Relaxed structures from a DFT study of O on As's site at the intrinsic stacking fault on (111) in GaAs (F-43m)

They can include metastable forms, forms that only their symmetry keeps from distorting, and reference structures, such as a clean host or a free molecule. Many lattices were held, and may come from another functional. Learned potentials proposed many of the starting structures, and made any amorphous part.

A periodic cell with the fault and a point defect at one site (95 As, 96 Ga and 1 O atoms, charge +1), relaxed in r2SCAN:
192
Lattice="12.0318 -6.9465 0 0 13.8931 0 0 0 26.2312" pbc="T T T"
As 10.025 -3.473 2.434
As 0.058 0.034 2.37
As 3.949 0.035 2.366
As 8.013 0.009 2.431
As 12.027 -0.011 2.431
As 2.004 3.403 2.366
As 6.016 3.474 2.434
As 10.037 3.474 2.432
As 4.014 6.935 2.431
As 8.027 6.956 2.432
As 2.005 10.419 2.434
As 6.003 10.422 2.431
Ga 5.989 -1.142 3.198
Ga 2.005 5.758 3.198
Ga 10.05 5.803 3.2
Ga 8.019 -4.622 3.256
Ga 12.03 -4.63 3.262
Ga 10.017 -1.161 3.256
Ga 4.011 2.316 3.262
Ga 8.022 2.324 3.256
Ga 6.023 5.785 3.257
Ga 0.007 9.256 3.256
Ga 4.003 9.257 3.256
Ga 2.005 12.734 3.262
As 8.015 -4.627 5.708
As 2.004 -1.156 5.71
As 10.02 -1.155 5.708
As 5.993 -1.145 5.669
As 0 2.315 5.711
As 4.009 2.316 5.71
As 8.024 2.319 5.708
As 2.004 5.764 5.669
As 6.02 5.791 5.708
As 10.047 5.802 5.67
As 0 9.257 5.708
As 4.009 9.257 5.708
Ga 10.024 -5.787 6.524
Ga 8.004 -2.305 6.509
Ga 12.029 -2.314 6.524
Ga 2.005 1.158 6.533
Ga 6.016 1.159 6.524
Ga 10.025 1.158 6.533
Ga 4.011 4.632 6.524
Ga 8.036 4.641 6.51
Ga 2.005 8.086 6.509
Ga 6.015 8.105 6.533
Ga 0 11.576 6.524
Ga 4.01 11.576 6.524
As 4.011 -2.315 8.978
As 8.012 -2.31 8.969
As 2.005 1.159 8.985
As 6.016 1.157 8.978
As 10.025 1.159 8.987
As 0 4.633 8.978
As 4.009 4.633 8.978
As 8.028 4.636 8.97
As 12.029 4.632 8.978
As 2.004 8.096 8.969
As 6.015 8.105 8.987
As 10.025 8.104 8.979
Ga 6.016 -3.471 9.809
Ga 10.022 -3.47 9.796
Ga -0.001 0.001 9.807
Ga 4.011 0 9.807
Ga 8.02 0 9.81
Ga 2.005 3.475 9.807
Ga 6.019 3.476 9.796
Ga 10.026 3.475 9.81
Ga 0.001 6.947 9.809
Ga 4.009 6.947 9.809
Ga 8.022 6.947 9.81
Ga 2.005 10.416 9.796
As 6.018 -3.47 12.279
As 10.026 -3.472 12.269
As -0.001 0.001 12.276
As 4.011 0 12.277
As 8.02 -0.002 12.28
As 2.005 3.475 12.276
As 6.016 3.474 12.269
As 10.025 3.476 12.28
As 0.003 6.948 12.279
As 4.008 6.948 12.28
As 8.022 6.945 12.28
As 2.005 10.42 12.269
Ga 10.027 -5.786 13.103
Ga 4.008 -2.315 13.103
Ga 8.026 -2.318 13.11
Ga 12.03 -2.316 13.103
Ga 2.005 1.159 13.099
Ga 6.015 1.16 13.103
Ga 10.026 1.158 13.101
Ga 4.011 4.63 13.103
Ga 8.016 4.629 13.11
Ga 2.005 8.111 13.109
Ga 6.016 8.105 13.101
Ga 0.001 11.578 13.103
As 10.029 -5.789 15.577
As 4.013 -2.313 15.577
As 8.034 -2.321 15.584
As 2.007 1.159 15.572
As 6.016 1.158 15.577
As 10.028 1.159 15.571
As 0.003 4.632 15.577
As 4.01 4.632 15.577
As 8.011 4.626 15.584
As 2.007 8.119 15.584
As 6.017 8.106 15.571
As 0.001 11.581 15.577
Ga 6.021 -3.472 16.391
Ga 10.043 -3.48 16.415
Ga 0.004 0.003 16.394
Ga 4.01 0.003 16.393
Ga 8.025 -0.001 16.391
Ga 2.007 3.472 16.393
Ga 6.004 3.467 16.414
Ga 10.025 3.474 16.391
Ga 8.021 6.946 16.391
Ga 0.003 6.951 16.391
Ga 4.011 6.951 16.39
Ga 2.007 10.438 16.414
As 6.022 -3.473 18.849
As 8.026 -0.003 18.849
As 10.023 3.473 18.849
As 8.019 6.944 18.849
As 0.003 6.952 18.848
As 4.011 6.952 18.848
As 10.052 -3.487 18.886
As 0 0 18.86
As 4.013 0 18.859
As 2.007 3.475 18.859
As 5.993 3.46 18.886
As 2.006 10.448 18.886
Ga 8.026 -4.634 19.666
Ga 6.023 -1.16 19.665
Ga 10.034 -1.158 19.666
Ga 2.007 -1.115 19.709
Ga 0.038 2.296 19.71
Ga 3.976 2.295 19.709
Ga 8.019 2.312 19.666
Ga 2.007 5.796 19.665
Ga 6.012 5.789 19.665
Ga 10.023 5.787 19.665
Ga 0 9.268 19.666
Ga 4.014 9.268 19.665
As 8.021 -4.631 22.125
As 6.014 -1.156 22.122
As 10.027 -1.156 22.124
As 8.024 2.315 22.124
As 2.006 5.786 22.122
As 6.018 5.791 22.124
As 10.03 5.79 22.122
As 0 9.261 22.124
As 4.013 9.261 22.124
As 2.006 -1.114 22.211
As 0.039 2.294 22.211
As 3.975 2.294 22.21
Ga 10.023 -5.786 22.936
Ga 8.02 -2.313 22.933
Ga 12.029 -2.313 22.936
Ga 6.022 1.16 22.936
Ga 10.028 1.158 22.945
Ga 4.016 4.634 22.936
Ga 8.025 4.632 22.933
Ga 2.007 8.102 22.933
Ga 6.017 8.105 22.945
Ga 0.001 11.573 22.936
Ga 4.012 11.573 22.936
Ga 2.008 1.158 23.21
As 10.112 -5.773 25.385
As 8.01 -2.309 25.389
As 3.954 -2.247 25.384
O 2.011 1.16 25.394
As 5.929 1.173 25.384
As 10.026 1.157 25.399
As 0.031 4.547 25.384
As 3.981 4.548 25.384
As 8.032 4.637 25.389
As 2.006 8.091 25.389
As 6.016 8.104 25.399
As 0.056 11.643 25.384
Ga 0.205 0.117 26.13
Ga 3.796 0.126 26.123
Ga 2.007 3.226 26.124
Ga 10.017 -3.467 26.214
Ga 5.988 -3.437 26.217
Ga 7.976 0.006 26.217
Ga 6.026 3.479 26.213
Ga 10.054 3.507 26.218
Ga 0.018 6.904 26.218
Ga 3.994 6.905 26.218
Ga 8.065 6.952 26.218
Ga 2.007 10.408 26.214

A periodic cell with the fault and a point defect at one site (95 As, 96 Ga and 1 O atoms, charge +1), relaxed in r2SCAN:
192
Lattice="12.0318 -6.9465 0 0 13.8931 0 0 0 26.2312" pbc="T T T"
As 6.018 -3.474 2.431
As 10.026 -3.47 2.43
As 0.001 0 2.427
As 4.016 -0.001 2.43
As 8.022 -0.001 2.426
As 2.008 3.477 2.43
As 6.016 3.472 2.431
As 10.025 3.469 2.43
As 0.001 6.947 2.431
As 4.012 6.946 2.426
As 8.018 6.946 2.43
As 2.008 10.416 2.43
Ga 8.023 -4.631 3.242
Ga 2.009 -1.159 3.233
Ga 6.021 -1.159 3.245
Ga 10.026 -1.154 3.245
Ga 0.001 2.318 3.233
Ga 4.011 2.315 3.242
Ga 8.019 2.312 3.246
Ga 2.008 5.793 3.245
Ga 6.013 5.788 3.245
Ga 10.026 5.787 3.233
Ga 0.001 9.262 3.242
Ga 4.015 9.259 3.245
As 8.013 -4.627 5.706
As 2.013 -1.163 5.696
As 6.024 -1.162 5.707
As 10.026 -1.15 5.707
As 0 2.323 5.696
As 4.019 2.32 5.706
As 8.015 2.31 5.707
As 2.007 5.796 5.707
As 6.009 5.785 5.707
As 10.019 5.784 5.696
As 0.001 9.252 5.706
As 4.018 9.256 5.707
Ga 10.024 -5.787 6.481
Ga 4.021 -2.322 6.512
Ga 8.031 -2.313 6.533
Ga 6.014 1.148 6.533
Ga 2.009 1.159 6.481
Ga 10.02 1.164 6.533
Ga 0.001 4.642 6.512
Ga 4.002 4.633 6.533
Ga 8.012 4.625 6.512
Ga 2.013 8.111 6.533
Ga 6.019 8.095 6.533
Ga 0.001 11.574 6.482
As 9.983 -5.764 8.97
As 4.03 -2.327 8.969
As 8.034 -2.316 8.993
As 6.009 1.146 8.994
As 2.049 1.182 8.97
As 10.02 1.169 8.994
As 3.997 4.63 8.994
As 8.002 4.619 8.969
As 0 4.653 8.969
As 2.011 8.115 8.994
As 6.023 8.093 8.994
As 0 11.527 8.971
Ga 0 0 9.376
Ga 6.034 -3.484 9.809
Ga 10.053 -3.448 9.825
Ga 4.02 -0.036 9.825
Ga 8.021 0 9.825
Ga 1.979 3.499 9.825
Ga 5.998 3.463 9.81
Ga 9.991 3.483 9.825
Ga 4.011 6.946 9.825
Ga 8.013 6.911 9.825
Ga 0 6.967 9.81
Ga 2.041 10.429 9.825
As 10.104 -3.583 12.284
As 6.033 -3.484 12.271
As 3.876 -0.013 12.284
As 8.021 0 12.29
As 1.927 3.363 12.284
As 5.998 3.463 12.271
As 10.082 3.596 12.284
As 4.011 6.946 12.29
As 8.155 6.934 12.284
As 0 6.967 12.271
As 1.949 10.542 12.284
O 0 0 12.737
Ga 10.309 -5.953 13.125
Ga 8.067 -2.367 13.104
Ga 4.023 -2.324 13.099
Ga 1.721 0.994 13.125
Ga 5.948 1.142 13.104
Ga 10.046 1.223 13.104
Ga -0.001 4.646 13.099
Ga 3.963 4.58 13.104
Ga 8.007 4.623 13.099
Ga 6.083 8.089 13.104
Ga 1.984 8.169 13.104
Ga 0 11.904 13.125
As 10.068 -5.813 15.578
As 4.023 -2.323 15.561
As 8.035 -2.324 15.564
As 1.964 1.134 15.578
As 6.001 1.15 15.564
As 10.028 1.174 15.564
As 0 4.645 15.561
As 3.997 4.622 15.564
As 8.009 4.624 15.562
As 2.005 8.12 15.564
As 6.031 8.097 15.564
As 0 11.626 15.578
Ga 6.028 -3.48 16.387
Ga 10.042 -3.477 16.38
Ga 4 -0.011 16.38
Ga 8.022 0 16.374
Ga 1.991 3.469 16.38
Ga 6.005 3.466 16.388
Ga 10.023 3.488 16.381
Ga 4.011 6.947 16.374
Ga 8.033 6.936 16.38
Ga 0 6.96 16.387
Ga 2.009 10.434 16.38
Ga 0.001 0 16.492
As 6.018 -3.475 18.838
As 10.03 -3.48 18.835
As 4.004 0 18.835
As 8.021 -0.001 18.829
As 2.002 3.467 18.835
As 6.013 3.471 18.838
As 10.03 3.478 18.835
As 0 6.949 18.838
As 4.011 6.946 18.829
As 8.028 6.946 18.835
As 2.002 10.425 18.835
As 0 -0.001 18.914
Ga 6.015 -1.157 19.65
Ga 10.026 -1.16 19.65
Ga 8.023 2.315 19.65
Ga 2.006 5.787 19.65
Ga 6.017 5.79 19.65
Ga 4.009 9.262 19.65
Ga 8.024 -4.633 19.657
Ga 2.015 -1.164 19.681
Ga 0 2.327 19.681
Ga 4.009 2.314 19.657
Ga 10.017 5.783 19.681
Ga 0 9.264 19.657
As 8.022 -4.632 22.112
As 2.011 -1.161 22.13
As 6.016 -1.158 22.107
As 10.027 -1.158 22.107
As 0.001 2.321 22.13
As 4.011 2.315 22.112
As 8.022 2.315 22.107
As 2.006 5.788 22.107
As 6.017 5.789 22.107
As 10.022 5.786 22.13
As 0.001 9.262 22.112
As 4.011 9.262 22.107
Ga 10.025 -5.788 22.936
Ga 4.017 -2.319 22.934
Ga 8.022 -2.315 22.925
Ga 2.008 1.159 22.936
Ga 6.018 1.157 22.925
Ga 10.027 1.157 22.925
Ga 0.001 4.637 22.934
Ga 4.012 4.632 22.925
Ga 8.017 4.628 22.935
Ga 2.007 8.104 22.925
Ga 6.016 8.104 22.925
Ga 0.001 11.575 22.936
As 10.026 -5.788 25.391
As 4.015 -2.317 25.39
As 8.022 -2.315 25.383
As 2.008 1.159 25.391
As 6.018 1.158 25.383
As 10.027 1.157 25.383
As 0.001 4.635 25.39
As 4.012 4.631 25.383
As 8.019 4.629 25.39
As 2.007 8.103 25.383
As 6.016 8.104 25.383
As 0.001 11.575 25.391
Ga 6.02 -3.475 26.202
Ga 10.027 -3.471 26.201
Ga 0.001 0 26.2
Ga 4.015 0 26.201
Ga 8.023 0 26.198
Ga 2.008 3.476 26.201
Ga 6.015 3.471 26.202
Ga 10.026 3.471 26.201
Ga 0.002 6.95 26.202
Ga 4.012 6.946 26.198
Ga 8.02 6.946 26.201
Ga 2.008 10.417 26.201

A periodic cell with the fault and a point defect at one site (95 As, 96 Ga and 1 O atoms, charge +1), relaxed in r2SCAN:
192
Lattice="12.0318 -6.9465 0 0 13.8931 0 0 0 26.2312" pbc="T T T"
As 10.025 -3.483 2.446
As 4.004 -0.007 2.447
As 8.017 -0.009 2.432
As 12.026 0.005 2.445
As 1.998 3.467 2.447
As 10.018 3.467 2.438
As 4.004 6.943 2.432
As 8.014 6.938 2.438
As 12.026 6.941 2.441
As 1.998 10.42 2.446
As 6.02 10.409 2.445
As 5.994 3.458 2.453
Ga 8.01 2.306 3.247
Ga 6.005 5.78 3.247
Ga 12.029 -4.643 3.267
Ga 6.014 -1.167 3.252
Ga 10.023 -1.164 3.25
Ga 3.986 2.298 3.29
Ga 12.024 2.322 3.27
Ga 1.999 5.787 3.252
Ga 10.021 5.783 3.253
Ga 8.025 9.248 3.27
Ga 4.006 9.258 3.25
Ga 1.996 12.734 3.267
As 12.019 -4.646 5.737
As 6.01 -1.171 5.711
As 10.017 -1.169 5.709
As 8.003 2.3 5.704
As 12.017 2.326 5.739
As 1.994 5.785 5.711
As 5.996 5.776 5.704
As 10.011 5.777 5.718
As 8.026 9.239 5.739
As 3.999 9.255 5.709
As 1.989 12.728 5.737
As 3.961 2.284 5.767
Ga 8.015 -2.329 6.527
Ga 12.023 -2.321 6.526
Ga 5.999 1.144 6.526
Ga 10.01 1.147 6.519
Ga 3.993 4.619 6.526
Ga 7.999 4.615 6.511
Ga 1.993 8.102 6.527
Ga 6.001 8.091 6.519
Ga 4.004 11.569 6.526
Ga 1.945 1.12 6.624
Ga 12.012 4.649 6.567
Ga 10.035 8.074 6.567
As 8.012 -2.335 8.986
As 12.025 -2.326 8.983
As 5.997 1.144 8.984
As 9.999 1.13 8.974
As 3.992 4.617 8.984
As 7.995 4.613 8.961
As 1.987 8.101 8.986
As 5.981 8.09 8.974
As 4.001 11.572 8.983
As 1.882 1.083 9.139
As 11.999 4.623 9.055
As 10.006 8.075 9.055
Ga 10.023 -3.479 9.807
Ga 3.983 0 9.786
Ga 8.002 -0.023 9.807
Ga 12.016 -0.007 9.796
Ga 1.994 3.444 9.786
Ga 9.983 3.437 9.788
Ga 5.998 3.46 9.793
Ga 3.984 6.937 9.807
Ga 7.971 6.922 9.788
Ga 2.001 10.415 9.807
Ga 6.004 10.405 9.796
Ga 11.877 6.854 10.116
O 11.586 6.686 12.107
As 9.993 3.485 12.247
As 8.018 6.907 12.247
As 10.1 -3.599 12.264
As 6.018 -3.473 12.264
As 4.059 -0.036 12.26
As 8.066 -0.042 12.276
As 2.001 3.529 12.26
As 5.993 3.457 12.264
As 0.004 6.943 12.264
As 4 7.001 12.276
As 1.935 10.541 12.263
Ga 11.904 4.874 12.929
Ga 10.176 7.867 12.93
Ga 8.064 -2.39 13.102
Ga 12.013 -2.313 13.128
Ga 6.072 1.145 13.117
Ga 10.053 1.167 13.107
Ga 7.986 4.607 13.089
Ga 4.03 4.682 13.117
Ga 6.04 8.118 13.107
Ga 1.965 8.174 13.101
Ga 4.006 11.555 13.128
Ga 2.399 1.382 13.259
As 10.094 -5.828 15.442
As 0.003 11.651 15.442
As 8.021 4.628 15.549
As 4.035 -2.315 15.579
As 8.05 -2.322 15.56
As 2.037 1.173 15.628
As 6.048 1.159 15.576
As 10.052 1.179 15.565
As 0.015 4.647 15.579
As 4.031 4.653 15.576
As 2.017 8.128 15.56
As 6.049 8.111 15.565
Ga 10.054 -3.505 16.343
Ga 10.053 3.511 16.345
Ga 8.07 6.946 16.345
Ga 1.993 10.455 16.343
Ga 6.047 -3.473 16.396
Ga 4.062 -0.009 16.414
Ga 8.059 0 16.39
Ga 2.026 3.518 16.414
Ga 6.03 3.478 16.399
Ga 12.025 6.94 16.407
Ga 0.018 6.969 16.396
Ga 4.033 6.974 16.39
As 6.033 -3.467 18.844
As 10.042 -3.491 18.807
As 0.024 0.011 18.85
As 8.044 0.002 18.84
As 6.033 3.48 18.845
As 10.052 3.49 18.809
As 0.017 6.954 18.844
As 4.026 6.961 18.84
As 8.052 6.956 18.809
As 2 10.437 18.808
As 4.033 0.005 18.859
As 2.023 3.485 18.859
Ga 10.046 -1.17 19.645
Ga 8.049 2.325 19.646
Ga 6.041 5.803 19.646
Ga 4.013 9.28 19.645
Ga 8.039 -4.632 19.655
Ga 2.024 -1.157 19.666
Ga 6.041 -1.155 19.67
Ga 0.012 2.327 19.666
Ga 4.031 2.324 19.672
Ga 2.023 5.805 19.67
Ga 10.042 5.794 19.657
Ga 0.01 9.274 19.655
As 8.032 -4.631 22.11
As 2.015 -1.156 22.12
As 6.029 -1.156 22.123
As 10.038 -1.164 22.105
As 0.009 2.319 22.12
As 4.021 2.319 22.123
As 8.035 2.32 22.105
As 2.016 5.795 22.123
As 6.029 5.795 22.106
As 10.035 5.791 22.114
As 0.007 9.267 22.11
As 4.014 9.271 22.105
Ga 10.034 -5.788 22.937
Ga 4.021 -2.313 22.942
Ga 8.035 -2.318 22.936
Ga 2.014 1.16 22.939
Ga 6.03 1.162 22.935
Ga 10.036 1.155 22.926
Ga 0.01 4.634 22.942
Ga 4.023 4.637 22.935
Ga 8.029 4.633 22.936
Ga 2.012 8.113 22.936
Ga 6.021 8.11 22.926
Ga 0.007 11.58 22.937
As 4.015 -2.317 25.401
As 8.027 -2.321 25.393
As 2.007 1.156 25.396
As 6.019 1.155 25.393
As 10.029 1.155 25.385
As 0.003 4.632 25.401
As 4.013 4.631 25.393
As 8.018 4.626 25.396
As 2.006 8.108 25.393
As 6.017 8.103 25.385
As 10.028 8.101 25.393
As 0.001 11.577 25.393
Ga 6.023 -3.478 26.214
Ga 10.031 -3.479 26.216
Ga 0.002 -0.002 26.212
Ga 4.012 -0.001 26.216
Ga 8.025 -0.004 26.206
Ga 2.008 3.471 26.216
Ga 6.01 3.467 26.22
Ga 10.027 3.47 26.208
Ga 4.011 6.947 26.206
Ga 8.021 6.944 26.209
Ga 0.001 6.951 26.214
Ga 2.005 10.422 26.216

A periodic cell with the fault and a point defect at one site (95 As, 96 Ga and 1 O atoms, charge +1), relaxed in r2SCAN:
192
Lattice="12.0318 -6.9465 0 0 13.8931 0 0 0 26.2312" pbc="T T T"
As 0.008 -0.005 2.445
As 4.02 -0.007 2.442
As 8.031 -0.002 2.435
As 2.009 3.464 2.449
As 6.015 3.463 2.448
As 10.036 3.474 2.449
As 4.017 6.939 2.435
As 0.008 6.952 2.448
As 2.016 10.415 2.442
As 6.04 -3.488 2.456
As 10.037 -3.479 2.451
As 8.031 6.94 2.451
Ga 8.049 -4.647 3.293
Ga 2.014 -1.163 3.257
Ga 6.03 -1.166 3.251
Ga 10.036 -1.159 3.255
Ga 0.006 2.305 3.271
Ga 4.01 2.303 3.274
Ga 8.029 2.312 3.254
Ga 2.012 5.783 3.254
Ga 6.021 5.781 3.255
Ga 10.039 5.789 3.271
Ga 0.011 9.269 3.274
Ga 4.024 9.254 3.251
As 2.024 -1.169 5.722
As 6.038 -1.17 5.707
As 10.041 -1.16 5.714
As 0.015 2.302 5.74
As 4.008 2.294 5.742
As 8.035 2.31 5.712
As 2.017 5.779 5.712
As 6.025 5.777 5.714
As 10.045 5.782 5.74
As 4.032 9.248 5.707
As 0.018 9.275 5.742
As 8.073 -4.661 5.77
Ga 4.036 -2.33 6.514
Ga 8.042 -2.326 6.53
Ga 6.034 1.146 6.523
Ga 10.042 1.156 6.531
Ga 0.012 4.626 6.529
Ga 4.019 4.618 6.531
Ga 8.031 4.623 6.529
Ga 2.025 8.095 6.523
Ga 6.036 8.092 6.53
Ga 10.09 -5.825 6.627
Ga 2 1.128 6.571
Ga 0.023 11.597 6.571
As 4.039 -2.332 8.965
As 8.042 -2.328 8.988
As 6.053 1.145 8.977
As 10.047 1.156 8.989
As 0.009 4.623 8.986
As 4.022 4.614 8.989
As 8.033 4.626 8.986
As 2.035 8.078 8.977
As 6.037 8.092 8.988
As 10.151 -5.861 9.142
As 2.027 1.13 9.059
As 0.035 11.573 9.059
Ga 6.036 -3.485 9.797
Ga 10.04 -3.5 9.789
Ga 4.063 -0.023 9.792
Ga 8.051 -0.008 9.81
Ga 2.011 3.469 9.811
Ga 6.03 3.459 9.799
Ga 10.033 3.471 9.81
Ga 0.02 6.941 9.799
Ga 4.033 6.926 9.81
Ga 8.051 6.948 9.789
Ga 2.052 10.386 9.792
Ga 0.155 -0.089 10.12
O 0.438 -0.253 12.113
As 6.041 -3.488 12.268
As 10.033 -3.415 12.264
As 4.014 -0.037 12.25
As 12.03 -0.001 12.268
As 8.034 0.057 12.279
As 1.935 3.349 12.267
As 6.016 3.476 12.267
As 10.098 3.596 12.267
As 3.968 6.907 12.279
As 7.975 6.911 12.264
As 2.039 10.436 12.25
Ga 1.855 0.923 12.934
Ga 0.128 11.824 12.934
Ga 4.047 -2.337 13.092
Ga 8.003 -2.263 13.121
Ga 5.992 1.173 13.11
Ga 10.068 1.229 13.105
Ga 0.021 4.636 13.132
Ga 3.969 4.559 13.105
Ga 8.027 4.61 13.132
Ga 1.98 8.116 13.11
Ga 5.962 8.093 13.12
Ga 9.637 -5.564 13.261
As 1.941 1.121 15.446
As 0.001 11.652 15.446
As 9.999 -5.773 15.631
As 4.014 -2.317 15.552
As 8.005 -2.292 15.579
As 12.02 -2.298 15.582
As 5.986 1.166 15.568
As 10.018 1.183 15.564
As 3.985 4.626 15.564
As 8 4.633 15.582
As 1.984 8.127 15.568
As 5.988 8.107 15.579
Ga 3.966 0.001 16.349
Ga 1.982 3.442 16.346
Ga 10.042 3.51 16.346
Ga 1.983 10.459 16.349
Ga 6.006 -3.467 16.403
Ga 10.01 -3.428 16.417
Ga 0.011 -0.006 16.411
Ga 8.004 0.029 16.393
Ga 12.018 0.024 16.399
Ga 5.989 3.474 16.4
Ga 3.977 6.948 16.393
Ga 7.974 6.939 16.417
As 6.002 -3.466 18.848
As 3.984 0.01 18.812
As 8.009 0.015 18.843
As 12.018 0.008 18.848
As 1.993 3.457 18.811
As 6.002 3.48 18.848
As 10.035 3.492 18.811
As 3.991 6.949 18.843
As 1.983 10.438 18.812
As 12.011 -6.935 18.854
As 10.012 -3.46 18.862
As 8.002 6.953 18.862
Ga 5.995 -1.143 19.65
Ga 8.023 2.335 19.649
Ga 1.989 5.778 19.649
Ga 3.987 9.273 19.65
Ga 8.005 -4.622 19.675
Ga 12.023 -4.618 19.669
Ga 1.994 -1.151 19.661
Ga 10.012 -1.141 19.673
Ga 3.997 2.315 19.659
Ga 12.025 2.328 19.659
Ga 5.994 5.793 19.673
Ga 10.011 5.79 19.669
As 8.014 -4.627 22.126
As 12.026 -4.627 22.123
As 2 -1.155 22.117
As 6.006 -1.151 22.109
As 10.019 -1.151 22.126
As 4.003 2.316 22.114
As 8.022 2.325 22.109
As 12.027 2.321 22.114
As 1.997 5.783 22.109
As 6.006 5.791 22.126
As 10.02 5.791 22.123
As 4 9.267 22.109
Ga 10.022 -5.786 22.942
Ga 4.007 -2.313 22.94
Ga 8.012 -2.309 22.938
Ga 12.026 -2.312 22.945
Ga 2.001 1.159 22.94
Ga 6.014 1.164 22.929
Ga 10.023 1.167 22.939
Ga 4.001 4.629 22.939
Ga 8.015 4.634 22.945
Ga 12.028 4.634 22.94
Ga 1.999 8.103 22.929
Ga 6.006 8.109 22.938
As 10.027 -5.79 25.399
As 4.017 -2.32 25.4
As 8.022 -2.315 25.396
As 2.006 1.155 25.397
As 6.018 1.158 25.389
As 10.029 1.162 25.396
As 0 4.632 25.404
As 4.007 4.626 25.396
As 8.02 4.63 25.404
As 2.006 8.102 25.389
As 6.016 8.103 25.396
As 0.002 11.577 25.397
Ga 6.025 -3.479 26.224
Ga 10.027 -3.475 26.219
Ga 0.002 -0.001 26.216
Ga 4.015 -0.002 26.212
Ga 8.024 0.002 26.209
Ga 2.004 3.469 26.22
Ga 6.013 3.469 26.218
Ga 10.03 3.476 26.22
Ga 4.011 6.943 26.209
Ga 8.023 6.947 26.219
Ga 0.002 6.951 26.218
Ga 2.009 10.417 26.212
